Relaxed structures: amorphous SiO2/HfO2 with an oxide layer of 75% Zr and 25% Bi

Each slab has the added oxide between SiO2 below and HfO2 above. Learned potentials melted, quenched and relaxed it. DFT then relaxed only its middle, for up to 12 steps.

A slab (Bi2Hf24O111Si24Zr6), relaxed in r2SCAN:
167
Lattice="10.5 0 0 0 10.5 0 0 0 30" pbc="T T F"
O 2.996 5.014 5.358
O 5.246 6.572 5.699
O 5.366 3.873 5.759
Si 4.455 5.193 6.061
O 0.257 4.085 6.323
O 7.318 8.254 6.294
Si 1.819 4.564 6.426
O 7.016 1.911 6.498
O 10.146 8.079 6.648
Si 5.887 7.631 6.784
O 3.101 0.407 6.88
O 2.465 3.141 6.947
Si 5.922 2.995 7.019
O 4.772 8.794 7.037
O 1.563 6.036 7.089
Si 8.675 8.676 7.131
O 8.685 10.321 7.18
Si 8.118 1.306 7.532
Si 0.922 7.451 7.528
O 2.119 8.527 7.466
Si 3.167 1.871 7.627
O 9.255 2.443 7.643
Si 3.418 9.474 7.612
O 4.248 5.209 7.719
O 4.739 2.2 7.775
Si 10.026 3.853 7.776
O 6.521 4.073 8.11
O 9.201 5.213 8.177
O 6.17 6.789 8.157
Si 5.619 5.339 8.63
O 8.483 7.932 8.557
O 7.323 1.287 8.947
O 0.644 3.569 8.93
O 0.328 7.123 9.022
O 2.486 1.594 9.083
Si 9.276 6.598 9.075
O 3.622 9.763 9.215
Si 3.188 0.537 10.113
O 5.439 5.448 10.191
O 9.242 2.332 10.327
Si 7.812 1.619 10.465
Si 0.1 3.196 10.498
O 8.612 6.353 10.498
O 4.464 1.075 10.925
O 2.863 5.818 10.898
O 6.64 2.563 11.037
O 2.063 10.489 11.151
O 4.118 3.589 11.28
Si 4.272 5.187 11.297
Bi 2.311 7.795 11.282
O 1.14 2.354 11.391
O 8.035 0.355 11.485
O 10.134 4.415 11.472
Si 5.132 2.387 11.607
O 9.301 8.525 11.808
Si 8.361 7.179 11.868
O 4.253 8.282 11.925
O 6.828 7.591 12.051
Si 1.377 1.002 12.263
Si 9.038 10.005 12.445
O 10.443 0.304 12.629
O 4.897 5.832 12.666
Si 5.356 7.436 12.748
Si 9.452 4.622 12.948
O 8.895 6.165 13.019
O 5.261 2.366 13.199
O 1.591 7.425 13.209
O 2.48 1.253 13.393
O 8.276 3.595 13.406
O 8.382 9.62 13.894
O 0.178 4.529 14.011
O 5.47 7.84 14.3
O 6.221 0.599 14.484
Zr 6.981 2.595 14.632
Zr 4.053 1.284 14.696
Zr 0.924 7.922 14.921
O 1.285 9.803 15.047
Si 7.483 10.275 15.1
O 8.398 1.11 15.497
O 5.077 2.847 15.577
Si 0.379 4.692 15.597
Bi 4.488 6.611 15.748
O 4.041 10.17 15.933
O 10.455 6.243 16.011
O 2.418 7.372 16.113
O 2.663 1.798 16.176
O 1.909 4.628 16.168
O 10.263 3.368 16.352
O 7.07 9.418 16.365
O 7.455 3.246 16.476
Hf 2.087 10.373 16.772
O 5.593 5.202 17.206
Zr 8.972 1.982 17.32
O 0.784 8.752 17.397
O 0.545 1.18 17.488
Hf 1.687 3.005 17.471
Zr 5.563 3.14 17.545
O 5.066 7.713 17.55
Zr 5.484 9.795 17.656
O 6.167 1.256 17.82
Hf 1.202 6.597 17.769
O 3.563 3.47 18.345
O 0.598 4.744 18.43
O 3.442 10.299 18.44
O 9.052 7.632 18.582
O 8.809 0.319 18.743
O 3.035 6.406 18.704
O 8.764 3.287 18.902
Hf 5.142 6.058 18.921
Hf 10.2 9.294 18.987
O 5.918 4.053 19.483
O 6.256 9.584 19.546
O 1.541 2.581 19.626
O 0.815 7.429 19.651
O 6.608 6.725 19.998
O 1.088 10.16 20.102
Hf 0.018 3.783 20.158
Hf 8.435 7.057 20.3
Hf 7.628 0.119 20.399
Hf 3.176 3.591 20.366
Hf 2.938 10.487 20.378
Hf 7.52 3.408 20.541
Hf 2.429 6.858 20.61
O 6.64 1.741 20.778
O 1.553 4.972 20.844
O 9.089 5.187 20.901
O 4.08 5.45 20.862
O 3.575 8.668 20.915
O 9.027 8.962 20.883
O 3.826 1.8 20.961
O 9.337 2.179 21.02
O 2.721 0.098 22.614
O 7.972 0.098 22.603
O 2.723 3.577 22.613
O 7.973 3.576 22.605
O 2.735 7.087 22.609
O 7.986 7.087 22.6
O 0.003 0.089 22.81
O 5.25 0.089 22.809
O 0.003 3.582 22.811
O 5.252 3.582 22.809
O 0.013 7.085 22.8
O 5.261 7.086 22.797
Hf 4.134 1.836 23.1
Hf 9.386 1.835 23.093
Hf 4.146 5.335 23.091
Hf 9.399 5.333 23.087
Hf 4.146 8.836 23.093
Hf 9.399 8.836 23.085
Hf 1.476 0.086 24.201
Hf 6.729 0.087 24.192
Hf 1.478 3.582 24.2
Hf 6.729 3.582 24.193
Hf 1.484 7.084 24.194
Hf 6.736 7.085 24.185
O 0.329 1.835 24.623
O 2.772 1.837 24.582
O 5.581 1.837 24.622
O 8.023 1.837 24.573
O 0.339 5.338 24.618
O 2.78 5.334 24.564
O 5.591 5.34 24.613
O 8.031 5.334 24.555
O 0.339 8.832 24.616
O 2.78 8.838 24.565
O 5.592 8.833 24.615
O 8.031 8.838 24.554

A slab (Bi2Hf24O111Si24Zr6), relaxed in r2SCAN:
167
Lattice="10.5 0 0 0 10.5 0 0 0 29" pbc="T T F"
O 10.183 8.895 5.009
O 0.717 1.18 5.232
O 9.416 6.224 5.28
O 10.373 3.712 5.357
O 7.665 4.291 5.629
O 4.187 0.811 5.726
Si 0.645 10.102 5.704
O 5.076 3.48 5.772
Si 9.2 7.764 5.775
O 7.568 8.087 5.828
O 2.51 2.918 5.908
Si 9.216 4.729 5.933
O 2.205 9.547 5.859
Si 0.905 2.618 6.034
O 4.89 8.663 6.182
Si 3.995 2.358 6.301
O 5.842 6.102 6.339
Si 6.223 4.49 6.377
Si 3.746 9.859 6.4
Si 6.169 7.696 6.637
O 10.27 10.38 7.037
O 9.73 7.758 7.309
O 9.373 4.705 7.564
O 0.59 2.769 7.654
O 4.166 2.169 7.921
O 6.368 3.982 7.905
O 3.679 10.112 8.02
Si 9.988 9.17 8.051
O 6.127 0.39 8.202
O 6.428 7.874 8.261
Si 10.389 3.931 8.576
Si 4.596 0.791 8.683
O 0.977 9.071 8.671
O 8.571 9.499 8.728
O 0.998 4.947 9.307
Si 7.113 10.01 9.262
Si 6.405 4.235 9.464
O 7.031 5.711 9.572
O 2.101 7.277 9.849
O 9.784 3.202 9.862
Si 6.349 7.189 9.878
O 7.361 3.1 10.08
Si 1.608 8.784 10.089
O 4.485 1.163 10.236
O 4.98 3.854 10.212
O 4.807 6.718 10.207
O 6.377 8.891 10.27
O 7.469 0.518 10.485
Si 1.528 5.92 10.485
O 2.765 9.627 10.828
Si 4.685 2.532 11.124
Si 7.385 1.939 11.188
O 0.348 8.928 11.156
Si 9.728 3.246 11.481
O 2.779 5.534 11.465
O 0.342 6.351 11.535
O 7.038 7.01 11.585
Si 4.204 6.33 11.654
O 0.749 3.01 11.935
O 8.758 2.054 12.033
O 6.005 2.155 12.032
O 3.389 2.731 12.019
O 9.026 4.571 12.081
Si 0.101 7.792 12.288
O 4.249 7.813 12.471
O 5.031 5.329 12.649
Bi 6.366 8.703 12.655
Si 1.999 2.456 12.79
Zr 2.732 9.544 12.797
O 9.16 7.851 12.969
O 1.896 0.851 13.07
Zr 8.204 5.927 13.205
O 1.375 7.989 13.334
O 4.411 10.184 13.728
O 1.981 3.428 14.111
O 6.652 7.147 14.273
O 7.094 4.529 14.438
Zr 5.215 5.743 14.564
O 9.727 5.954 14.646
O 3.342 6.291 14.826
Zr 1.407 6.064 14.914
O 6.13 1.393 14.978
Si 4.772 0.498 15.106
O 3.624 1.593 15.413
Zr 6.793 3.052 15.764
O 0.606 1.361 15.901
Zr 2.125 2.662 15.959
O 8.69 2.512 16.141
O 0.965 7.544 16.11
Bi 9.406 7.626 16.13
O 5.083 4.38 16.171
O 1.31 4.632 16.345
O 4.831 9.937 16.302
O 8.748 10.353 16.38
Si 9.602 1.225 16.487
O 2.911 3.358 17.882
O 6.749 3.454 17.911
O 9.598 6.321 17.933
O 2.945 0.748 18.144
O 9.985 1.071 18.13
O 6.582 8.764 18.097
O 6.507 0.795 18.162
Hf 4.827 4.75 18.224
O 3.127 5.927 18.197
O 6.54 5.974 18.16
O 2.965 8.755 18.154
O 10.07 8.935 18.172
O 10.037 3.792 18.328
Hf 4.773 9.936 18.285
Hf 1.384 4.718 18.405
Hf 8.161 10.008 18.422
Hf 8.263 4.76 18.58
Hf 1.355 9.91 18.569
Hf 3.065 2.085 19.625
Hf 6.524 2.106 19.65
O 4.797 3.278 19.624
Hf 3.077 7.359 19.65
Hf 6.502 7.396 19.65
Hf 9.997 7.462 19.68
Hf 10.04 2.291 19.755
O 4.787 8.506 19.838
O 1.387 3.277 19.905
O 8.273 8.529 19.915
O 8.217 3.304 20.007
O 1.165 6.021 19.993
O 1.29 8.527 20.009
O 1.231 0.744 20.113
O 4.764 0.76 20.083
O 8.292 0.763 20.09
O 4.812 5.984 20.092
O 8.31 5.999 20.156
O 3.022 1.891 21.782
O 6.522 1.889 21.783
O 10.028 1.893 21.784
O 3.021 7.141 21.781
O 6.525 7.137 21.779
O 10.033 7.143 21.782
O 3.019 4.613 21.979
O 6.521 4.611 21.976
O 10.022 4.614 21.976
O 3.023 9.864 21.982
O 6.522 9.861 21.976
O 10.024 9.864 21.981
Hf 1.273 0.479 22.269
Hf 4.772 0.477 22.267
Hf 8.272 0.475 22.268
Hf 1.271 5.73 22.265
Hf 4.77 5.725 22.261
Hf 8.271 5.726 22.263
Hf 3.018 3.14 23.368
Hf 6.519 3.139 23.367
Hf 10.022 3.142 23.368
Hf 3.023 8.389 23.368
Hf 6.522 8.387 23.366
Hf 10.025 8.392 23.37
O 1.272 1.849 23.741
O 4.77 1.844 23.741
O 8.268 1.844 23.739
O 1.272 7.097 23.741
O 4.773 7.092 23.734
O 8.273 7.094 23.735
O 1.268 4.291 23.794
O 4.771 4.285 23.789
O 8.27 4.287 23.79
O 1.274 9.539 23.798
O 4.774 9.534 23.793
O 8.271 9.536 23.793

A slab (Bi2Hf24O111Si24Zr6), relaxed in r2SCAN:
167
Lattice="10.5 0 0 0 10.5 0 0 0 29" pbc="T T F"
O 1.71 0.561 5.035
O 2.025 3.406 5.163
O 2.77 6.049 5.425
O 9.518 6.581 5.415
O 8.828 3.955 5.474
O 4.935 7.755 5.538
O 2.35 8.626 5.543
O 10.242 9.147 5.509
Si 1.447 2 5.756
O 10.325 1.927 5.879
Si 1.227 9.735 5.879
O 7.623 1.511 5.984
Si 3.375 7.465 5.994
Si 2.111 4.739 6.139
O 7.717 8.217 6.09
Si 9.323 7.994 6.197
Si 8.882 2.516 6.251
Si 9.522 5.212 6.258
Si 6.15 8.318 6.51
O 0.576 4.932 6.638
O 5.924 9.937 6.602
Si 6.875 0.625 7.15
O 2.175 1.933 7.214
O 3.033 4.495 7.435
O 1.116 10.161 7.468
O 8.635 5.38 7.625
O 3.365 7.484 7.619
O 9.944 7.774 7.704
O 8.842 2.826 7.849
O 5.944 7.46 7.89
O 8.086 10.448 7.995
O 5.98 1.523 8.142
Si 1.67 0.915 8.366
Si 8.258 4.146 8.601
Si 4.543 7.228 8.708
O 6.67 3.954 8.824
O 3.013 0.007 8.877
Si 3.469 4.492 9.011
Si 10.454 8.128 9.183
Si 5.808 2.672 9.27
O 4.522 5.726 9.272
O 1.553 8.177 9.331
O 4.265 3.118 9.36
Si 8.484 10.374 9.574
O 9.848 9.544 9.657
O 1.069 1.312 9.818
Si 2.771 9.186 9.798
O 4.155 8.291 9.877
O 2.253 4.711 10.037
O 8.761 3.977 10.119
O 9.815 7.013 10.199
O 8.808 1.294 10.269
O 7.297 9.601 10.381
O 6.574 2.357 10.672
Si 8.171 2.629 10.904
O 2.238 9.74 11.216
Si 1.502 0.711 11.371
Si 1.874 4.924 11.622
O 0.584 3.943 11.833
Si 10.218 6.919 11.776
O 1.236 6.428 11.879
Si 6.808 9.753 11.933
Bi 6.85 6.308 12.025
O 2.57 1.632 12.097
O 5.421 10.491 12.095
O 0.149 0.388 12.235
O 8.591 3.063 12.397
O 9.208 5.735 12.445
O 9.879 8.315 12.48
O 3.103 4.816 12.617
O 6.636 8.273 12.685
Si 9.79 4.119 12.782
O 8.113 10.296 12.794
O 5.166 2.878 12.892
Si 9.702 9.857 13.059
Zr 4.219 1.213 13.308
O 6.018 5.726 13.718
Zr 4.421 4.265 14.072
O 10.16 3.978 14.283
O 9.912 9.783 14.632
O 2.956 0.27 14.733
O 5.788 0.569 14.683
O 3.657 2.646 14.965
Zr 6.618 9.161 15.055
O 7.74 7.408 15.343
O 6.179 3.738 15.457
O 0.857 6.395 15.542
O 4.051 5.567 15.735
O 4.976 8.489 15.732
Bi 2.887 8.95 15.805
Hf 6.659 1.85 15.984
O 8.627 1.992 15.98
Zr 6.613 5.665 15.95
O 0.549 1.509 16.068
Zr 10.052 3.446 16.234
O 8.576 5.058 16.19
Hf 9.617 6.859 16.21
Hf 2.477 1.804 16.352
O 7.561 10.22 16.395
Hf 9.572 0.111 16.523
O 1.598 3.804 16.506
Zr 2.371 5.649 16.814
O 9.935 8.623 17.146
O 2.798 10.451 17.296
O 6.161 1.878 17.809
O 6.355 6.069 17.795
O 2.025 7.551 17.826
O 10.12 6.209 18.059
O 3.003 2.244 18.29
O 9.834 3.348 18.267
O 10.079 0.342 18.427
O 2.993 5.293 18.717
Hf 0.307 8.141 18.993
O 4.165 9.018 19.195
Hf 3.12 0.186 19.351
Hf 10.144 1.9 19.66
Hf 6.471 2.354 19.713
O 7.817 3.997 19.651
Hf 9.851 5.019 19.657
Hf 6.494 5.569 19.692
Hf 3.136 7.446 19.671
Hf 3.014 3.549 19.8
O 5.138 3.933 19.794
O 1.699 9.181 19.795
O 0.996 3.855 20.045
O 1.474 1.252 20.225
O 4.691 1.266 20.203
O 8.245 1.381 20.202
O 8.349 6.396 20.195
O 1.025 6.603 20.166
O 4.812 6.532 20.276
O 3.017 2.607 21.845
O 10.011 2.611 21.839
O 3.026 7.855 21.84
O 6.532 7.862 21.844
O 10.016 7.857 21.835
O 6.517 2.614 21.85
O 3.024 0.08 22.032
O 6.522 0.084 22.04
O 10.018 0.083 22.029
O 3.022 5.328 22.041
O 6.521 5.334 22.047
O 10.021 5.328 22.037
Hf 1.27 1.195 22.318
Hf 4.772 1.198 22.331
Hf 8.27 1.202 22.324
Hf 1.271 6.441 22.322
Hf 4.772 6.446 22.329
Hf 8.274 6.45 22.326
Hf 3.018 3.857 23.433
Hf 6.519 3.864 23.437
Hf 10.017 3.858 23.429
Hf 3.023 9.109 23.423
Hf 6.527 9.112 23.429
Hf 10.022 9.11 23.419
O 1.262 2.561 23.794
O 4.765 2.564 23.807
O 8.27 2.569 23.802
O 1.271 7.814 23.788
O 4.777 7.814 23.799
O 8.282 7.818 23.801
O 1.273 10.255 23.844
O 1.269 5.005 23.856
O 4.766 5.007 23.861
O 8.271 5.012 23.858
O 4.772 10.255 23.853
O 8.275 10.262 23.851

A slab (Bi2Hf24O111Si24Zr6), relaxed in r2SCAN:
167
Lattice="10.5 0 0 0 10.5 0 0 0 30" pbc="T T F"
O 8.546 9.016 5.482
O 9.991 1.163 5.679
O 8.214 6.169 5.712
O 1.482 3.083 6.107
O 9.409 3.753 6.125
Si 7.879 7.685 6.246
Si 9.007 10.452 6.234
O 6.736 4.058 6.308
O 2.165 5.665 6.391
O 6.249 7.796 6.401
O 7.59 0.715 6.45
Si 10.462 2.546 6.468
Si 8.198 4.75 6.555
O 4.088 3.887 6.728
O 3.49 7.952 6.694
Si 2.477 4.132 6.875
O 5.176 10.099 6.917
Si 4.969 8.501 7.139
Si 2.273 7.023 7.289
O 0.841 7.789 7.338
Si 5.566 3.624 7.356
Si 6.334 0.602 7.469
O 9.816 9.944 7.559
O 5.664 2.043 7.669
O 8.616 7.689 7.683
O 10.492 2.224 8.051
Si 10.016 8.405 8.06
O 8.33 4.993 8.172
O 2.408 0.883 8.3
O 2.137 4.033 8.46
O 4.992 8.235 8.728
O 6.987 0.029 8.834
O 5.89 4.426 8.755
O 2.608 6.528 8.814
Si 1.239 1.641 8.899
Si 7.31 4.896 9.436
O 10.316 8.141 9.612
Si 2.235 5.182 9.667
Si 5.222 8.61 10.262
Si 7.487 10.266 10.3
O 7.239 6.238 10.37
O 0.907 1.748 10.464
O 7.781 3.765 10.536
O 9.082 10.235 10.457
O 3.507 4.938 10.632
O 0.999 5.199 10.733
O 6.79 8.85 10.683
O 4.493 9.951 10.807
Si 10.103 9.054 10.908
O 4.653 7.334 11.02
O 6.961 0.966 11.199
O 0.995 9.742 11.334
Si 4.176 5.95 11.67
Si 1.265 0.797 11.755
Si 6.913 6.128 11.964
O 2.85 0.963 12.095
Si 8.284 3.7 12.096
O 9.88 3.678 12.144
O 9.407 8.224 12.088
O 5.544 5.265 12.157
Si 0.664 4.691 12.302
Si 4.106 10.482 12.294
Si 6.845 1.121 12.792
O 7.918 5.149 12.789
O 3.306 6.441 12.936
O 7.517 2.586 13.008
O 1.833 3.807 12.955
O 6.822 7.375 13.013
O 5.243 0.883 13.077
O 0.481 1.172 13.086
O 3.8 9.151 13.171
O 0.299 5.88 13.361
O 7.602 10.458 13.627
Zr 8.443 8.657 13.715
Si 3.476 7.741 13.896
Zr 1.596 2.369 14.383
O 2.047 7.86 14.636
O 10.147 8.905 14.702
O 2.509 0.591 14.92
O 5.468 4.635 14.931
Hf 6.48 6.235 14.893
O 4.785 7.499 14.903
O 8.496 6.941 15.025
Hf 0.146 6.807 15.103
Zr 1.315 9.682 15.615
O 0.258 2.453 15.742
O 3.026 2.933 15.878
Bi 4.597 0.553 16.381
Zr 4.233 4.297 16.511
O 0.522 5.503 16.496
O 3.28 9.41 16.648
O 3.301 6.142 16.695
O 6.198 6.316 16.894
O 0.924 8.068 16.99
O 5.92 9.304 17
Zr 4.432 7.744 17.094
O 0.588 0.133 17.272
O 5.617 3.168 17.375
Bi 1.119 2.29 17.735
Zr 1.511 6.103 18.106
O 2.943 4.377 18.433
O 5.185 0.796 18.514
O 2.928 7.834 18.632
O 2.521 0.632 18.739
O 7.952 4.228 18.662
O 7.98 7.941 18.718
Hf 1.375 9.331 18.701
O 7.694 0.828 18.793
Hf 6.95 6.049 18.802
Hf 6.523 2.588 18.992
O 5.449 7.589 19.031
Hf 6.534 9.573 18.954
O 0.336 4.908 19.289
O 10.147 2.314 19.529
O 0.492 7.483 19.451
O 5.555 4.978 19.657
O 10.315 9.83 19.92
Hf 3.838 0.854 20.209
Hf 3.762 4.209 20.246
Hf 9.318 4.152 20.158
Hf 9.268 7.968 20.248
Hf 9.056 0.842 20.287
O 5.092 2.523 20.347
Hf 3.919 7.924 20.372
O 5.133 9.655 20.418
O 8.251 6.078 20.59
O 2.589 9.465 20.713
O 2.64 2.537 20.79
O 7.899 2.576 20.784
O 2.982 6.078 20.758
O 7.889 9.553 20.76
O 3.881 0.799 22.399
O 9.133 0.801 22.408
O 3.879 4.303 22.401
O 9.13 4.304 22.408
O 3.881 7.801 22.399
O 9.132 7.8 22.407
O 1.353 0.806 22.599
O 6.605 0.808 22.599
O 1.351 4.306 22.596
O 6.604 4.307 22.599
O 1.354 7.805 22.598
O 6.606 7.807 22.601
Hf 2.467 2.557 22.884
Hf 7.719 2.557 22.891
Hf 2.468 6.056 22.884
Hf 7.72 6.056 22.893
Hf 2.469 9.555 22.884
Hf 7.721 9.557 22.892
Hf 5.132 0.805 23.984
Hf 10.385 0.805 23.991
Hf 5.132 4.305 23.985
Hf 10.385 4.305 23.99
Hf 5.132 7.806 23.986
Hf 10.385 7.805 23.99
O 1.03 2.557 24.412
O 3.837 2.554 24.355
O 6.278 2.556 24.412
O 9.089 2.557 24.364
O 1.032 6.055 24.411
O 3.839 6.057 24.356
O 6.279 6.055 24.413
O 9.09 6.057 24.366
O 1.031 9.557 24.411
O 3.839 9.553 24.357
O 6.279 9.558 24.412
O 9.091 9.553 24.365

A slab (Bi2Hf24O111Si24Zr6), relaxed in r2SCAN:
167
Lattice="10.5 0 0 0 10.5 0 0 0 30" pbc="T T F"
O 1.194 2.421 5.48
O 9.444 0.815 5.84
O 3.773 2.955 5.905
O 1.853 4.984 5.863
O 1.628 7.661 5.958
O 5.391 8.342 6.114
O 7.312 9.922 6.139
Si 2.246 3.444 6.198
O 3.962 6.274 6.184
O 5.031 0.62 6.254
Si 0.433 1.247 6.302
O 1.341 10.381 6.259
O 9.752 8.802 6.429
Si 2.404 6.354 6.553
O 6.418 5.698 6.685
Si 0.856 8.887 6.697
Si 5.823 9.786 6.728
Si 8.786 10.09 6.692
Si 4.861 2.137 6.812
O 6.269 3.005 6.824
Si 5.295 6.881 6.828
Si 6.443 4.4 7.677
O 0.125 1.775 7.805
O 2.088 3.343 7.797
O 2.34 6.485 8.182
O 1.108 8.76 8.294
O 8.699 10.322 8.307
O 4.353 1.982 8.364
O 5.27 7.155 8.43
O 5.719 9.681 8.357
O 5.158 4.375 8.673
O 7.704 4.504 8.708
Si 0.986 2.712 8.786
Si 1.553 7.498 9.196
Si 5.941 8.342 9.285
O 0.121 3.906 9.433
Si 4.796 3.012 9.522
O 0.254 6.624 9.596
O 7.533 8.316 9.599
Si 8.412 9.698 9.759
O 1.53 1.753 9.971
Si 7.851 4.406 10.325
Si 0.012 5.227 10.342
O 5.962 2.278 10.369
O 3.599 3.134 10.591
O 2.325 7.831 10.56
O 5.129 8.642 10.632
O 9.755 9.375 10.583
O 7.622 0.298 10.657
O 8.349 2.913 10.743
O 3.619 0.387 10.842
O 8.989 5.403 10.858
Si 2.768 1.76 11.001
O 6.509 4.871 11.129
Si 7.277 1.773 11.162
O 0.986 4.987 11.594
Si 4.483 9.739 11.633
Si 2.208 8.062 12.174
Si 9.953 9.529 12.193
O 2.404 2.028 12.546
O 0.9 8.911 12.542
O 3.489 8.907 12.599
O 5.572 10.42 12.577
O 9.937 0.565 12.658
Si 6.246 5.174 12.71
O 7.186 1.913 12.805
O 8.827 8.641 12.946
O 4.816 4.565 13.119
Si 1.036 5.529 13.128
O 2.168 6.713 13.071
O 6.515 6.693 13.142
O 7.479 4.449 13.57
O 10.114 6.052 13.621
Zr 3.343 3.415 13.742
Zr 8.401 6.982 13.858
Si 7.755 2.894 14.016
O 1.602 4.346 14.05
Bi 0.39 1.411 14.299
O 9.267 2.724 14.449
Zr 5.837 0.404 14.486
O 4.299 1.913 14.672
O 6.735 2.461 15.203
O 4.635 9.494 15.194
O 7.511 10.271 15.297
O 10.33 10.396 15.624
O 8.516 7.575 15.725
O 3.592 4.146 15.803
Zr 5.102 2.884 16.385
Zr 8.866 9.409 16.373
Bi 4.174 6.137 16.476
O 2.392 0.866 16.803
O 6.029 4.657 16.809
Hf 3.72 9.905 16.837
O 2.693 8.116 16.897
O 5.409 0.887 16.96
O 2.815 5.863 18.223
O 10.273 9.178 18.189
O 7.653 9.69 18.222
O 7.789 2.691 18.439
O 0.169 2.801 18.493
O 2.716 2.934 18.481
O 0.226 6.154 18.539
O 5.3 6.46 18.468
Zr 1.467 7.901 18.507
O 4.996 9.393 18.492
Hf 1.611 1.233 18.607
O 5.342 2.839 18.551
O 7.819 6.332 18.571
Hf 6.596 1.02 18.717
Hf 6.757 4.53 18.739
O 2.313 9.794 18.802
Hf 1.419 4.467 18.932
Hf 6.656 7.992 18.962
Hf 9.268 2.648 19.968
Hf 9.322 6.271 20.026
Hf 9.4 9.677 19.977
O 8.19 0.872 20.105
Hf 4.032 2.819 20.078
Hf 4.039 6.199 20.059
O 2.87 7.819 20.104
Hf 3.859 9.689 20.133
O 2.958 1.111 20.212
O 8.271 4.455 20.173
O 0.217 0.876 20.327
O 8.146 8.07 20.321
O 5.462 0.911 20.397
O 2.879 4.528 20.415
O 5.495 4.561 20.429
O 0.217 4.469 20.533
O 0.203 7.988 20.483
O 5.422 7.958 20.564
O 9.572 6.222 22.149
O 4.322 9.719 22.15
O 9.573 9.722 22.149
O 4.324 2.719 22.152
O 9.574 2.72 22.151
O 4.322 6.221 22.151
O 1.602 2.713 22.347
O 6.851 2.714 22.348
O 1.601 6.211 22.346
O 6.852 6.212 22.349
O 1.601 9.713 22.346
O 6.851 9.713 22.346
Hf 0.488 0.963 22.635
Hf 5.738 0.962 22.634
Hf 0.489 4.463 22.635
Hf 5.739 4.464 22.636
Hf 0.489 7.963 22.633
Hf 5.739 7.963 22.635
Hf 3.074 2.712 23.737
Hf 8.325 2.713 23.736
Hf 3.074 6.212 23.736
Hf 8.325 6.213 23.735
Hf 3.074 9.711 23.735
Hf 8.324 9.713 23.735
O 4.37 0.964 24.107
O 9.62 0.968 24.108
O 4.369 4.467 24.108
O 9.62 4.468 24.105
O 4.369 7.967 24.108
O 9.62 7.968 24.106
O 1.929 0.962 24.161
O 7.179 0.963 24.159
O 1.928 4.462 24.161
O 7.179 4.463 24.163
O 1.929 7.961 24.159
O 7.18 7.963 24.16
